Relaxed crystal structures

Hg4Po3Te (P-43m), relaxed in r2SCAN+rVV10:
{"group": "P-43m", "cell": {"a": 6.675}, "sites": [["Hg", "4e", 0.2458, 0.2458, 0.2458], ["Te", "1a", 0, 0, 0], ["Po", "3c", 0, 0.5, 0.5]]}

MgPtTe (F-43m), relaxed in r2SCAN+rVV10:
{"group": "F-43m", "cell": {"a": 6.331}, "sites": [["Mg", "4b", 0.5, 0.5, 0.5], ["Pt", "4c", 0.25, 0.25, 0.25], ["Te", "4a", 0, 0, 0]]}

MgPdTe (F-43m), relaxed in r2SCAN+rVV10:
{"group": "F-43m", "cell": {"a": 6.336}, "sites": [["Mg", "4b", 0.5, 0.5, 0.5], ["Pd", "4c", 0.25, 0.25, 0.25], ["Te", "4a", 0, 0, 0]]}

LiAuTe (F-43m), relaxed in r2SCAN+rVV10:
{"group": "F-43m", "cell": {"a": 6.411}, "sites": [["Li", "4b", 0.5, 0.5, 0.5], ["Au", "4c", 0.25, 0.25, 0.25], ["Te", "4a", 0, 0, 0]]}

Hg4Po3Te (P3121), relaxed in r2SCAN+rVV10:
{"group": "P3_121", "cell": {"a": 9.281, "c": 10.428}, "sites": [["Hg", "3a", 0.8314, 0, "1/3"], ["Hg", "3a", 0.3295, 0, "1/3"], ["Hg", "6c", 0.3287, 0.4979, 0.332], ["Te", "3b", 0.2608, 0, "5/6"], ["Po", "3b", 0.7731, 0, "5/6"], ["Po", "6c", 0.2726, 0.4996, 0.8347]]}

Hg4Po3Te (Pm), relaxed in r2SCAN+rVV10:
{"group": "Pm", "cell": {"a": 7.999, "b": 7.013, "c": 4.762, "beta": 90}, "sites": [["Hg", "1a", 0.117, 0, 0.245], ["Hg", "1a", 0.6076, 0, 0.2439], ["Hg", "1b", 0.8985, 0.5, 0.7428], ["Hg", "1b", 0.3987, 0.5, 0.7454], ["Te", "1a", 0.3624, 0, 0.6381], ["Po", "1a", 0.8625, 0, 0.8443], ["Po", "1b", 0.6471, 0.5, 0.3345], ["Po", "1b", 0.1488, 0.5, 0.1531]]}
